Relaxed structures from a DFT study of cyclo[CH(SiH)CHCHCHCH] adsorbed on Ru/Si-terminated CsCl-type RuSi(110)

They can include metastable forms and reference structures, such as a clean host or a free molecule. Learned potentials proposed many of the starting structures, and made any amorphous part.

A slab (C5H6Ru32Si33), relaxed in rev-vdW-DF2 with the first 32 atoms held:
76
Lattice="10.1525 0 0 -3.3842 9.5719 0 0 0 22.5" pbc="T T F"
Ru 0.846 1.196 6
Si 3.384 1.196 6
Ru 5.922 1.196 6
Si 8.46 1.196 6
Si 0 3.59 6
Ru 2.538 3.59 6
Si 5.076 3.59 6
Ru 7.614 3.59 6
Ru -0.846 5.982 6
Si 1.692 5.982 6
Ru 4.23 5.982 6
Si 6.768 5.982 6
Si -1.692 8.375 6
Ru 0.846 8.375 6
Si 3.384 8.375 6
Ru 5.922 8.375 6
Si 0 0 8.072
Ru 2.538 0 8.072
Si 5.076 0 8.072
Ru 7.614 0 8.072
Ru -0.846 2.393 8.072
Si 1.692 2.393 8.072
Ru 4.23 2.393 8.072
Si 6.768 2.393 8.072
Si -1.692 4.786 8.072
Ru 0.846 4.786 8.072
Si 3.384 4.786 8.072
Ru 5.922 4.786 8.072
Ru -2.538 7.179 8.072
Si 0 7.179 8.072
Ru 2.538 7.179 8.072
Si 5.076 7.179 8.072
Ru 0.846 1.201 10.086
Ru 5.88 1.221 10.134
Ru 2.553 3.563 10.118
Ru 7.577 3.621 10.134
Ru -0.833 5.961 10.114
Ru 4.26 5.978 10.119
Ru 0.871 8.37 10.114
Ru 5.918 8.374 10.087
Si 3.378 1.18 10.212
Si 8.479 1.183 10.184
Si -0.022 3.561 10.15
Si 5.086 3.583 10.214
Si 1.668 5.999 10.211
Si 6.782 5.993 10.212
Si -1.696 8.377 10.16
Si 3.404 8.406 10.15
Si 3.415 4.764 12.04
Ru -0.835 2.407 12.121
Ru -2.533 7.218 12.125
Ru -0.882 9.552 12.125
Ru 4.22 9.556 12.121
Si 6.823 2.354 12.15
Ru 0.879 4.789 12.195
Ru 2.546 7.146 12.195
Si 10.134 0.012 12.316
Si 1.687 2.395 12.258
Ru 4.235 2.43 12.31
Si -1.654 4.83 12.285
Ru 5.888 4.767 12.31
Si -0.019 7.191 12.286
Si 5.073 7.183 12.258
Si 1.662 9.521 12.284
Si 2.141 5.665 14.103
C 5.063 2.683 14.417
C 5.924 3.898 14.417
C 3.709 3.1 14.501
C 5.083 5.038 14.501
H 5.43 1.718 14.765
H 6.956 3.871 14.765
C 3.654 4.594 14.787
H 2.92 2.445 14.871
H 5.44 5.998 14.873
H 1.461 6.149 15.356
H 3.512 4.695 15.886

A slab (C5H6Ru32Si33), relaxed in rev-vdW-DF2 with the first 32 atoms held:
76
Lattice="10.1525 0 0 -3.3842 9.5719 0 0 0 22.5" pbc="T T F"
Ru 0.846 1.196 6
Si 3.384 1.196 6
Ru 5.922 1.196 6
Si 8.46 1.196 6
Si 0 3.59 6
Ru 2.538 3.59 6
Si 5.076 3.59 6
Ru 7.614 3.59 6
Ru -0.846 5.982 6
Si 1.692 5.982 6
Ru 4.23 5.982 6
Si 6.768 5.982 6
Si -1.692 8.375 6
Ru 0.846 8.375 6
Si 3.384 8.375 6
Ru 5.922 8.375 6
Si 0 0 8.072
Ru 2.538 0 8.072
Si 5.076 0 8.072
Ru 7.614 0 8.072
Ru -0.846 2.393 8.072
Si 1.692 2.393 8.072
Ru 4.23 2.393 8.072
Si 6.768 2.393 8.072
Si -1.692 4.786 8.072
Ru 0.846 4.786 8.072
Si 3.384 4.786 8.072
Ru 5.922 4.786 8.072
Ru -2.538 7.179 8.072
Si 0 7.179 8.072
Ru 2.538 7.179 8.072
Si 5.076 7.179 8.072
Ru 0.845 1.188 10.093
Ru 5.941 1.187 10.094
Si 8.486 1.245 10.143
Ru 2.528 3.591 10.085
Ru 7.631 3.595 10.082
Ru 4.208 5.981 10.1
Ru 0.871 8.347 10.135
Ru 5.947 8.363 10.118
Si 3.381 1.202 10.173
Si 0.01 3.598 10.186
Si 5.072 3.567 10.167
Ru -0.905 6.034 10.154
Si 1.68 5.962 10.163
Si 6.766 5.964 10.171
Si -1.694 8.39 10.226
Si 3.37 8.373 10.215
Ru 2.551 0.028 12.134
Ru -0.832 2.406 12.122
Ru 4.215 2.399 12.119
Ru 5.925 4.724 12.091
Ru 0.853 4.824 12.119
Si 5.1 7.129 12.09
Ru 7.625 0.006 12.156
Si 10.141 0.025 12.246
Si -1.687 4.77 12.228
Si 5.068 0.045 12.252
Si 6.753 2.345 12.327
Si 1.705 2.427 12.308
Si 3.374 4.769 12.33
Si 0.043 7.213 12.276
Ru 2.627 7.192 12.258
Ru 7.534 7.198 12.322
Si 3.776 8.313 14.144
H 6.231 5.665 14.496
C 6.396 6.747 14.514
C -2.472 7.326 14.651
H -1.56 6.741 14.781
C 5.366 7.662 15.117
C -2.658 8.65 15.247
H 2.972 8.842 15.303
H -1.85 9.361 15.422
C 6.182 8.84 15.545
H 9.137 0.173 15.976
H 4.901 7.13 15.971
